Relaxed structures from a DFT study of an O vacancy near the interface of Al2O3 on Ga-terminated GaAs(001)

They can include metastable forms and reference structures, such as a clean host or a free molecule. Learned potentials proposed many of the starting structures, and made any amorphous part.

A reaction's end (Al56As48Ga56H3O94, charge +1), relaxed in r2SCAN:
257
Lattice="11.3358 0 0 0 11.3358 0 -0.0466 0.1965 31.2178" pbc="T T T"
Ga 8.658 8.69 0.166
Ga 8.163 2.731 0.265
O 1.747 4.094 0.26
Ga 5.792 5.477 0.332
Ga 2.566 8.812 0.254
Ga 0.12 11.244 0.325
Ga 5.268 0.462 0.514
Ga 2.858 2.9 1.005
As 9.809 4.28 1.391
As 1.252 7.139 1.483
As 7.053 7.252 1.484
As 4.095 10.046 1.72
As 9.884 10.048 1.747
As 1.327 1.325 1.921
As 6.966 1.452 1.886
As 4.368 4.432 1.973
Ga 8.448 5.728 2.921
Ga 11.209 2.952 3.003
Ga 2.686 5.832 3.049
Ga 5.599 8.588 3.011
Ga 11.285 8.521 3.059
Ga 8.441 0.029 3.21
Ga 5.696 2.952 3.345
Ga 2.772 11.337 3.306
As 9.836 1.548 4.519
As 1.318 4.335 4.459
As 9.838 7.111 4.452
As 4.153 7.214 4.475
As 6.987 9.941 4.54
As 4.193 1.494 4.622
As 7.127 4.422 4.579
As 1.31 9.911 4.591
Ga 11.247 0.082 5.921
Ga 2.725 2.931 5.946
Ga 11.256 5.734 5.91
Ga 5.579 5.787 5.903
Ga 8.431 8.518 5.917
Ga 5.611 0.059 5.99
Ga 8.462 2.938 5.983
Ga 2.77 8.562 5.984
As 4.177 4.351 7.332
As 9.837 9.98 7.326
As 1.325 1.484 7.362
As 7.027 1.508 7.371
As 9.867 4.337 7.387
As 1.335 7.141 7.363
As 6.994 7.154 7.37
As 4.175 9.989 7.391
Ga 2.748 0.069 8.788
Ga 8.443 0.066 8.753
Ga 5.577 2.92 8.766
Ga 11.247 2.893 8.786
Ga 2.768 5.747 8.767
Ga 8.414 5.73 8.783
Ga 5.593 8.579 8.795
Ga 11.26 8.585 8.769
As 4.173 1.488 10.188
As 9.837 1.459 10.213
As 1.342 4.321 10.151
As 6.998 4.314 10.216
As 4.16 7.175 10.21
As 9.822 7.173 10.182
As 1.34 9.985 10.23
As 7.028 10.008 10.175
Ga 11.274 5.751 11.543
Ga 8.385 2.845 11.624
Ga 2.714 2.894 11.559
Ga 5.591 5.771 11.611
Ga 8.417 8.597 11.607
Ga 5.614 11.404 11.587
Ga 2.756 8.573 11.675
Ga 11.263 11.405 11.653
As 4.106 4.33 12.931
As 9.878 4.294 12.923
As 6.97 7.242 13.04
As 4.236 10.017 13.045
As 6.969 1.436 13.103
As 1.349 1.511 13.057
As 1.301 7.113 13.053
As 9.853 9.958 13.07
Ga 8.468 5.744 14.227
Ga 2.852 0.132 14.428
Ga 5.432 2.917 14.362
Ga 11.246 2.957 14.442
Ga 2.759 5.691 14.43
Ga 11.282 8.561 14.509
Ga 8.415 11.306 14.506
Ga 5.536 8.595 14.589
As 6.912 4.445 15.509
As 9.833 1.497 15.838
As 9.825 6.986 15.846
As 1.542 9.959 15.797
As 3.988 7.169 15.89
As 4.092 1.613 15.983
As 1.367 4.273 15.952
As 7.081 9.925 16.093
Ga 8.099 2.89 16.817
Ga 0.187 0.188 17.002
Ga 5.604 5.803 17.046
Ga 5.785 0.36 17.199
Ga 0.176 5.895 17.323
Ga 8.21 7.987 17.35
Ga 2.374 2.689 17.599
Ga 2.648 8.537 17.648
O 6.936 1.774 17.868
O 0.905 7.583 17.948
O 6.668 7.127 17.96
H 5.016 4.75 18.062
O 1.246 1.245 18.248
O 8.428 3.834 18.375
O 11.17 10.362 18.434
O 4.321 8.377 18.631
O 4.771 11.214 18.684
Al 11.117 8.658 18.818
O 11.259 4.824 18.943
O 9.446 7.949 18.882
O 2.805 3.86 19.03
O 2.321 9.958 19.224
Al 7.486 2.466 19.462
Al 9.707 4.103 19.525
Al 5.831 7.683 19.524
Al 1.123 11.256 19.566
Al 4.025 9.739 19.766
Al 5.231 0.756 20.094
O 9.233 2.41 20.147
O 6.317 3.759 20.118
Al 4.377 3.96 20.103
Al 1.468 4.745 20.155
O 6.95 0.805 20.294
O 5.008 6.036 20.278
O 1.901 6.557 20.328
H 0.784 3.077 20.441
O 7.302 7.013 20.431
O 6.11 9.371 20.38
Al 8.873 7.702 20.597
O 0.019 8.598 20.596
O 4.338 2.174 20.688
O 10.9 11.324 20.739
O 8.893 5.022 20.812
Al 6.995 5.313 20.792
O 1.882 0.82 21.059
Al 3.515 6.68 21.066
O 3.901 8.423 21.139
O 8.774 9.394 21.115
Al 7.365 10.525 21.182
O 4.317 10.979 21.19
Al 9.745 1.203 21.264
O 3.118 4.633 21.305
Al 0.546 7.036 21.417
O 0.227 5.18 21.544
Al 10.443 9.831 21.573
Al 1.006 2.174 21.748
Al 3.438 1.112 21.843
O 9.917 7.12 22.023
O 8.587 0.331 22.177
Al 5.035 9.302 22.25
Al 9.92 5.243 22.356
O 10.771 1.969 22.512
O 6.723 5.251 22.542
O 6.501 10.357 22.813
O 2.233 2.735 22.878
O 3.559 6.553 22.93
O 1.051 7.62 23.021
O 6.038 7.902 23.049
Al 3.023 4.475 23.08
O 8.98 3.847 23.236
O 6.655 2.119 23.256
O 10.796 9.707 23.296
Al 5.391 6.218 23.379
O 4.016 0.819 23.481
Al 7.188 3.812 23.493
O 3.717 9.402 23.588
Al 7.677 0.361 23.729
O 4.657 4.377 23.672
Al 10.645 7.592 23.83
Al 2.641 7.915 23.812
Al 9.836 2.481 23.955
O 10.622 5.789 23.979
Al 7.158 8.867 24.094
O 1.484 0.695 24.27
Al 5.351 1.611 24.306
O 8.284 10.194 24.523
Al 0.391 10.664 24.476
Al 3.092 10.882 24.479
Al 1.549 2.58 24.649
O 2.019 4.46 24.57
O 8.787 7.807 24.664
O 8.784 1.401 24.804
O 11.155 3.086 24.925
O 1.77 9.68 25.021
O 5.31 6.3 25.121
O 6.451 0.488 25.206
O 6.847 4.228 25.156
Al 10.886 4.807 25.384
Al 5.046 4.455 25.469
O 2.33 7.185 25.485
Al 9.489 9.384 25.503
O 4.704 2.641 25.551
O 11.025 8.157 25.56
O 6.141 8.969 25.634
O 10.621 10.767 25.826
Al 2.249 5.466 26.041
O 3.999 11.394 25.952
O 9.408 5.141 26.311
Al 1.333 8.46 26.25
Al 7.82 1.144 26.409
O 2.035 2.303 26.391
Al 5.877 7.352 26.375
Al 5.67 10.531 26.399
Al 8.98 7.096 26.506
Al 3.715 1.727 26.631
Al 7.635 4.572 26.72
O 3.751 4.858 26.66
O 0.624 5.236 26.735
O 7.359 6.512 26.834
O 7.936 2.777 27.019
O 8.88 8.907 27.087
O 4.621 7.239 27.599
Al 10.554 11.086 27.557
O 6.714 11.488 27.609
O 9.102 0.697 27.786
Al 0.868 2.296 27.797
O 6.039 4.529 27.762
O 2.092 9.016 27.764
O 4.835 9.839 27.863
O 0.714 0.55 28.028
O 10.68 3.164 27.986
O 9.966 6.918 27.994
Al 10.412 5.174 28.095
O 4.351 1.664 28.247
Al 4.491 5.543 28.269
Al 9.02 2.64 28.417
Al 3.746 8.534 28.406
O 11.013 9.691 28.506
O 8.609 4.513 28.706
Al 9.657 8.545 28.772
Al 4.805 11.295 28.814
Al 1.421 10.342 28.938
O 1.868 2.843 29.135
O 2.991 5.421 29.091
Al 7.688 11.45 29.226
Al 6.933 4.837 29.273
O 3.011 11.287 29.321
Al 3.132 1.716 29.564
O 0.085 5.331 29.593
O 5.656 5.995 29.73
O 8.428 9.836 29.707
Al 1.708 4.585 29.805
O 8.285 1.841 29.868
O 3.518 8.493 30.084
O 6.009 11.439 30.098
H 10.771 0.943 30.398
O 9.776 7.717 30.47
O 1.16 10.124 30.717
O 6.906 4.207 30.91
O 3.944 1.966 31.079
Ga 10.847 6.253 31.15

A reaction's end (Al56As48Ga56H3O94, charge +1), relaxed in r2SCAN:
257
Lattice="11.3358 0 0 0 11.3358 0 -0.0466 0.1965 31.2178" pbc="T T T"
Ga 8.659 8.679 0.163
Ga 8.161 2.725 0.256
O 1.716 4.064 0.274
Ga 5.793 5.467 0.308
Ga 2.567 8.802 0.254
Ga 0.123 11.236 0.317
Ga 5.269 0.455 0.519
Ga 2.851 2.886 1.009
As 9.803 4.277 1.385
As 1.246 7.134 1.48
As 7.047 7.246 1.473
As 4.092 10.041 1.721
As 9.881 10.046 1.742
As 1.319 1.314 1.925
As 6.964 1.457 1.887
As 4.364 4.433 1.955
Ga 8.444 5.729 2.909
Ga 11.206 2.953 2.992
Ga 2.684 5.833 3.036
Ga 11.282 8.522 3.05
Ga 5.598 8.586 3.001
Ga 8.44 0.032 3.201
Ga 5.691 2.961 3.333
Ga 2.77 11.334 3.305
As 1.315 4.34 4.449
As 9.831 7.116 4.441
As 9.832 1.555 4.513
As 4.148 7.217 4.467
As 6.984 9.946 4.53
As 4.189 1.502 4.612
As 7.121 4.43 4.571
As 1.304 9.912 4.588
Ga 11.243 0.092 5.91
Ga 2.722 2.941 5.932
Ga 11.252 5.744 5.894
Ga 5.576 5.796 5.892
Ga 8.428 8.527 5.904
Ga 5.608 0.068 5.976
Ga 8.457 2.947 5.971
Ga 2.768 8.568 5.974
As 4.172 4.362 7.32
As 9.832 9.992 7.315
As 1.32 1.498 7.351
As 7.019 1.521 7.361
As 9.861 4.354 7.374
As 1.327 7.152 7.353
As 6.989 7.168 7.36
As 4.169 10.003 7.38
Ga 8.438 0.08 8.737
Ga 2.763 5.76 8.75
Ga 2.744 0.087 8.774
Ga 5.572 2.937 8.752
Ga 11.244 2.913 8.767
Ga 8.409 5.748 8.769
Ga 5.591 8.597 8.78
Ga 11.257 8.602 8.755
As 1.338 4.339 10.139
As 4.165 1.512 10.177
As 9.828 1.486 10.19
As 6.993 4.334 10.205
As 4.154 7.192 10.19
As 9.816 7.195 10.17
As 1.332 10.009 10.218
As 7.021 10.029 10.164
Ga 11.268 5.772 11.522
Ga 5.611 0.099 11.571
Ga 11.254 0.109 11.627
Ga 2.707 2.916 11.552
Ga 8.38 2.865 11.61
Ga 5.581 5.793 11.592
Ga 2.759 8.598 11.65
Ga 8.409 8.618 11.593
As 4.107 4.349 12.927
As 9.88 4.313 12.909
As 1.295 7.143 13.026
As 6.957 7.262 13.023
As 4.236 10.042 13.022
As 9.828 10.019 13.04
As 1.336 1.54 13.051
As 6.96 1.469 13.094
Ga 8.44 5.741 14.194
Ga 2.841 0.147 14.397
Ga 5.443 2.954 14.371
Ga 11.233 2.985 14.445
Ga 2.774 5.744 14.4
Ga 11.287 8.641 14.436
Ga 8.395 11.352 14.511
Ga 5.543 8.636 14.57
As 6.915 4.472 15.542
As 9.771 7.105 15.739
As 1.535 9.99 15.778
As 9.813 1.537 15.852
As 3.996 7.22 15.862
As 4.101 1.594 15.959
As 1.411 4.278 15.956
As 7.065 9.963 16.099
Ga 8.04 2.876 16.87
Ga 0.165 0.199 16.985
Ga 0.227 6.107 17.026
Ga 5.599 5.87 17.05
Ga 5.727 0.332 17.271
Ga 8.214 8.049 17.359
Ga 2.467 2.612 17.611
Ga 2.671 8.577 17.625
O 6.883 1.739 17.897
O 6.653 7.219 17.929
O 0.918 7.612 17.923
H 5.004 4.859 18.067
O 1.23 1.251 18.219
H 0.078 3.866 18.209
O 8.348 3.776 18.445
O 11.129 10.382 18.403
O 4.28 8.395 18.662
O 4.684 11.2 18.737
O 9.465 7.952 18.847
Al 11.122 8.685 18.806
O 11.169 4.553 18.853
O 2.91 3.736 19.04
O 2.228 9.932 19.234
Al 7.394 2.397 19.523
Al 5.848 7.728 19.536
Al 9.582 4.002 19.646
Al 1.08 11.285 19.583
Al 3.892 9.682 19.851
O 6.233 3.733 20.142
Al 5.161 0.629 20.207
O 9.133 2.335 20.215
Al 4.364 3.736 20.17
O 6.881 0.752 20.335
Al 1.487 4.567 20.32
O 5.11 6.162 20.31
O 1.946 6.417 20.344
O 7.345 7.037 20.375
O 6.061 9.367 20.444
Al 8.901 7.702 20.59
O -0.005 8.542 20.581
O 10.877 11.259 20.728
O 4.331 2.06 20.812
O 8.808 5.019 20.833
Al 6.878 5.37 20.778
O 1.824 0.864 21.021
Al 3.564 6.61 21.085
O 8.77 9.396 21.078
O 3.809 8.387 21.196
Al 7.363 10.504 21.222
Al 9.783 1.164 21.309
O 3.287 4.601 21.346
O 4.192 10.897 21.27
O 0.071 5.277 21.413
Al 0.597 7.018 21.38
Al 1.014 2.381 21.571
Al 10.433 9.789 21.585
Al 3.314 1.094 21.957
O 9.826 7.157 22.087
O 8.594 0.301 22.197
Al 5.005 9.276 22.278
Al 9.843 5.284 22.362
O 10.823 1.957 22.506
O 6.707 5.25 22.544
O 6.491 10.341 22.839
O 2.316 2.637 22.877
O 3.592 6.495 22.963
O 1.066 7.587 22.997
Al 3.116 4.377 23.114
O 6.035 7.884 23.073
O 8.973 3.838 23.235
O 6.664 2.095 23.272
O 10.804 9.663 23.303
Al 5.408 6.2 23.427
O 4.036 0.752 23.54
Al 7.175 3.801 23.494
O 3.726 9.348 23.646
Al 7.687 0.345 23.747
O 4.724 4.319 23.744
Al 10.644 7.575 23.816
Al 2.655 7.859 23.807
Al 9.851 2.465 23.929
O 10.636 5.767 23.964
Al 7.156 8.846 24.114
O 1.51 0.642 24.294
Al 5.365 1.586 24.327
O 2.038 4.403 24.541
O 8.294 10.169 24.525
Al 0.4 10.629 24.483
Al 3.105 10.829 24.535
Al 1.553 2.512 24.622
O 8.774 7.781 24.696
O 8.801 1.389 24.806
O 11.168 3.058 24.918
O 1.765 9.645 25.052
O 6.469 0.461 25.228
O 6.896 4.217 25.168
O 5.34 6.27 25.168
Al 10.897 4.778 25.365
Al 5.102 4.42 25.547
O 2.325 7.139 25.477
Al 9.491 9.358 25.509
O 4.756 2.603 25.604
O 11.023 8.12 25.56
O 6.157 8.947 25.664
O 10.622 10.741 25.827
Al 2.258 5.417 26.008
O 4.008 11.353 26.007
O 9.434 5.127 26.311
Al 1.335 8.413 26.258
Al 7.832 1.13 26.412
O 2.049 2.276 26.383
Al 5.901 7.332 26.413
Al 5.684 10.507 26.424
Al 9 7.081 26.511
Al 3.726 1.701 26.649
Al 7.677 4.555 26.727
O 3.743 4.826 26.674
O 0.639 5.198 26.719
O 7.386 6.496 26.881
O 7.947 2.756 27.03
O 8.894 8.895 27.104
O 4.616 7.217 27.609
Al 10.561 11.063 27.555
O 6.715 11.48 27.632
O 6.033 4.512 27.732
O 9.11 0.676 27.795
Al 0.879 2.275 27.784
O 2.099 8.981 27.773
O 4.864 9.808 27.899
O 0.722 0.529 28.023
O 10.692 3.146 27.987
O 9.998 6.903 27.994
Al 10.439 5.155 28.077
O 4.357 1.653 28.27
Al 4.481 5.522 28.271
Al 9.035 2.62 28.42
Al 3.755 8.516 28.422
O 11.024 9.674 28.514
O 8.612 4.498 28.691
Al 9.672 8.526 28.773
Al 4.825 11.284 28.82
Al 1.43 10.322 28.933
O 1.865 2.813 29.139
O 3.017 5.373 29.143
Al 6.935 4.824 29.248
Al 7.699 11.438 29.233
O 3.023 11.26 29.323
Al 3.131 1.69 29.571
O 0.095 5.312 29.588
O 5.671 5.987 29.711
O 8.436 9.826 29.715
Al 1.708 4.549 29.816
O 8.3 1.829 29.875
O 3.522 8.458 30.101
O 6.021 11.431 30.115
H 10.778 0.938 30.393
O 9.779 7.702 30.472
O 1.165 10.116 30.717
O 6.904 4.194 30.889
O 3.934 1.948 31.092
Ga 10.85 6.236 31.138

A reaction's end (Al56As48Ga56H3O94, charge +1), relaxed in HSE06:
257
Lattice="11.3358 0 0 0 11.3358 0 -0.0466 0.1965 31.2178" pbc="T T T"
O 1.759 4.099 0.236
Ga 8.661 8.69 0.152
Ga 2.563 8.817 0.24
Ga 8.163 2.736 0.251
Ga 5.799 5.476 0.321
Ga 0.121 11.247 0.321
Ga 5.263 0.463 0.499
Ga 2.857 2.901 0.988
As 9.806 4.284 1.386
As 1.248 7.141 1.474
As 7.056 7.254 1.476
As 4.093 10.047 1.713
As 9.883 10.045 1.743
As 1.326 1.33 1.919
As 6.963 1.457 1.876
As 4.37 4.434 1.965
Ga 8.448 5.731 2.916
Ga 11.206 2.957 2.998
Ga 2.683 5.834 3.039
Ga 5.599 8.589 3.002
Ga 11.284 8.519 3.055
Ga 8.439 0.031 3.2
Ga 5.695 2.954 3.341
Ga 2.773 11.339 3.303
As 9.836 7.111 4.45
As 9.834 1.55 4.513
As 1.318 4.338 4.454
As 4.152 7.215 4.467
As 6.986 9.943 4.534
As 4.193 1.496 4.62
As 7.127 4.426 4.574
As 1.308 9.912 4.587
Ga 11.245 0.085 5.917
Ga 2.723 2.934 5.943
Ga 11.256 5.735 5.908
Ga 5.577 5.789 5.899
Ga 8.43 8.52 5.914
Ga 5.612 0.059 5.988
Ga 8.46 2.939 5.98
Ga 2.77 8.563 5.98
As 4.176 4.352 7.33
As 9.836 9.982 7.324
As 1.324 1.486 7.361
As 7.026 1.51 7.371
As 9.867 4.338 7.386
As 1.334 7.142 7.362
As 6.993 7.156 7.369
As 4.175 9.99 7.391
Ga 2.748 0.07 8.788
Ga 8.443 0.067 8.754
Ga 5.576 2.922 8.765
Ga 11.246 2.893 8.787
Ga 2.768 5.748 8.768
Ga 8.412 5.731 8.782
Ga 5.593 8.579 8.797
Ga 11.26 8.587 8.769
As 4.172 1.491 10.19
As 9.837 1.46 10.217
As 1.341 4.322 10.153
As 6.997 4.316 10.219
As 4.16 7.175 10.214
As 9.822 7.175 10.183
As 1.34 9.986 10.231
As 7.027 10.009 10.179
Ga 11.273 5.753 11.546
Ga 5.613 0.072 11.591
Ga 8.383 2.845 11.628
Ga 2.713 2.895 11.565
Ga 5.591 5.772 11.616
Ga 8.416 8.596 11.61
Ga 2.754 8.573 11.679
Ga 11.265 11.406 11.656
As 4.106 4.332 12.94
As 9.877 4.294 12.928
As 6.969 7.242 13.048
As 4.234 10.018 13.048
As 6.967 1.44 13.11
As 1.35 1.511 13.065
As 1.301 7.113 13.06
As 9.855 9.956 13.072
Ga 8.467 5.743 14.238
Ga 2.852 0.13 14.438
Ga 5.43 2.92 14.374
Ga 11.246 2.959 14.447
Ga 2.76 5.695 14.44
Ga 11.28 8.56 14.516
Ga 8.416 11.306 14.504
Ga 5.535 8.598 14.591
As 6.909 4.447 15.527
As 9.832 1.496 15.839
As 1.539 9.955 15.808
As 9.825 6.988 15.857
As 3.986 7.182 15.898
As 4.09 1.613 15.996
As 1.366 4.275 15.962
As 7.082 9.928 16.09
Ga 8.098 2.883 16.832
Ga 0.186 0.189 17.012
Ga 5.6 5.817 17.061
Ga 5.788 0.359 17.211
Ga 0.173 5.897 17.339
Ga 8.205 7.997 17.356
Ga 2.372 2.688 17.607
Ga 2.644 8.541 17.661
O 6.94 1.766 17.882
O 6.662 7.146 17.968
O 0.904 7.586 17.96
H 5.002 4.768 18.081
O 1.248 1.242 18.25
O 8.434 3.818 18.392
O 11.173 10.366 18.446
O 4.314 8.374 18.645
O 4.783 11.203 18.695
Al 11.116 8.662 18.823
O 9.442 7.964 18.881
O 2.803 3.85 19.043
O 11.255 4.818 18.95
O 2.323 9.96 19.229
Al 7.487 2.465 19.473
Al 9.708 4.096 19.542
Al 5.828 7.683 19.54
Al 1.125 11.256 19.57
Al 4.024 9.735 19.778
Al 5.239 0.743 20.102
O 6.309 3.759 20.121
Al 4.373 3.943 20.112
O 9.231 2.404 20.161
Al 1.468 4.743 20.165
O 6.953 0.798 20.304
O 5.019 6.046 20.294
O 1.905 6.548 20.341
O 7.31 7.01 20.429
O 6.108 9.366 20.404
H 0.774 3.075 20.451
Al 8.877 7.706 20.596
O 0.015 8.591 20.598
O 4.342 2.162 20.688
O 8.889 5.018 20.82
Al 6.986 5.315 20.796
O 10.905 11.319 20.753
O 1.883 0.822 21.059
Al 3.521 6.677 21.074
O 3.9 8.419 21.148
O 8.775 9.396 21.116
Al 7.366 10.522 21.196
O 4.317 10.974 21.195
Al 9.746 1.195 21.272
O 3.127 4.628 21.312
Al 0.544 7.03 21.421
O 0.22 5.183 21.542
Al 10.444 9.823 21.577
Al 3.439 1.107 21.841
Al 1.003 2.167 21.757
O 9.918 7.121 22.021
O 8.586 0.325 22.184
Al 5.042 9.292 22.252
Al 9.916 5.248 22.357
O 10.768 1.966 22.517
O 6.72 5.248 22.545
O 6.505 10.351 22.823
O 2.231 2.734 22.881
O 3.563 6.55 22.934
O 1.054 7.622 23.019
Al 3.031 4.47 23.086
O 6.043 7.9 23.06
O 8.979 3.852 23.242
O 6.657 2.12 23.267
O 10.794 9.697 23.3
Al 5.394 6.215 23.386
O 4.017 0.821 23.477
Al 7.187 3.813 23.499
O 3.718 9.4 23.586
Al 7.681 0.36 23.736
O 4.661 4.382 23.68
Al 10.652 7.598 23.828
Al 2.644 7.915 23.807
Al 9.832 2.484 23.955
O 10.621 5.794 23.975
Al 7.157 8.871 24.102
O 1.484 0.687 24.259
Al 5.351 1.607 24.311
O 8.285 10.194 24.53
Al 0.395 10.656 24.476
Al 3.095 10.883 24.47
Al 1.546 2.577 24.645
O 2.019 4.455 24.567
O 8.794 7.811 24.668
O 8.786 1.401 24.804
O 11.155 3.089 24.917
O 1.778 9.68 25.013
O 5.319 6.3 25.126
O 6.455 0.487 25.208
O 6.851 4.23 25.159
Al 10.888 4.809 25.374
O 4.702 2.643 25.548
Al 5.054 4.458 25.476
O 2.328 7.185 25.478
Al 9.496 9.38 25.498
O 11.034 8.162 25.554
O 6.147 8.969 25.64
O 10.627 10.764 25.824
O 4.006 11.397 25.938
Al 2.249 5.467 26.032
Al 1.338 8.463 26.241
O 9.413 5.144 26.305
Al 7.82 1.144 26.407
O 2.03 2.292 26.383
Al 5.884 7.35 26.378
Al 5.673 10.533 26.394
Al 8.984 7.098 26.503
Al 3.712 1.725 26.62
O 3.75 4.865 26.649
Al 7.641 4.574 26.721
O 0.624 5.234 26.723
O 7.367 6.514 26.835
O 7.934 2.774 27.013
O 8.892 8.906 27.085
O 4.624 7.248 27.597
Al 10.549 11.08 27.555
O 6.711 11.491 27.605
O 6.032 4.535 27.746
O 9.098 0.693 27.778
Al 0.862 2.292 27.79
O 2.091 9.021 27.753
O 4.833 9.845 27.854
O 0.704 0.55 28.026
O 10.677 3.164 27.979
O 9.97 6.917 27.986
Al 10.414 5.173 28.078
O 4.347 1.665 28.235
Al 4.484 5.551 28.258
Al 9.017 2.643 28.407
Al 3.744 8.544 28.396
O 11.016 9.69 28.504
O 8.596 4.514 28.682
Al 9.664 8.543 28.765
Al 4.809 11.303 28.8
Al 1.422 10.345 28.929
O 1.867 2.841 29.12
O 2.978 5.425 29.062
Al 7.689 11.452 29.216
Al 6.923 4.836 29.255
O 3.012 11.289 29.301
Al 3.128 1.713 29.548
O 0.079 5.326 29.581
O 5.644 5.983 29.721
O 8.427 9.84 29.702
Al 1.706 4.586 29.784
O 8.291 1.845 29.858
O 3.508 8.499 30.069
O 6.009 11.444 30.085
H 10.763 0.953 30.399
O 9.776 7.717 30.459
O 1.166 10.137 30.707
O 6.916 4.217 30.893
O 3.933 1.96 31.065
Ga 10.847 6.25 31.136
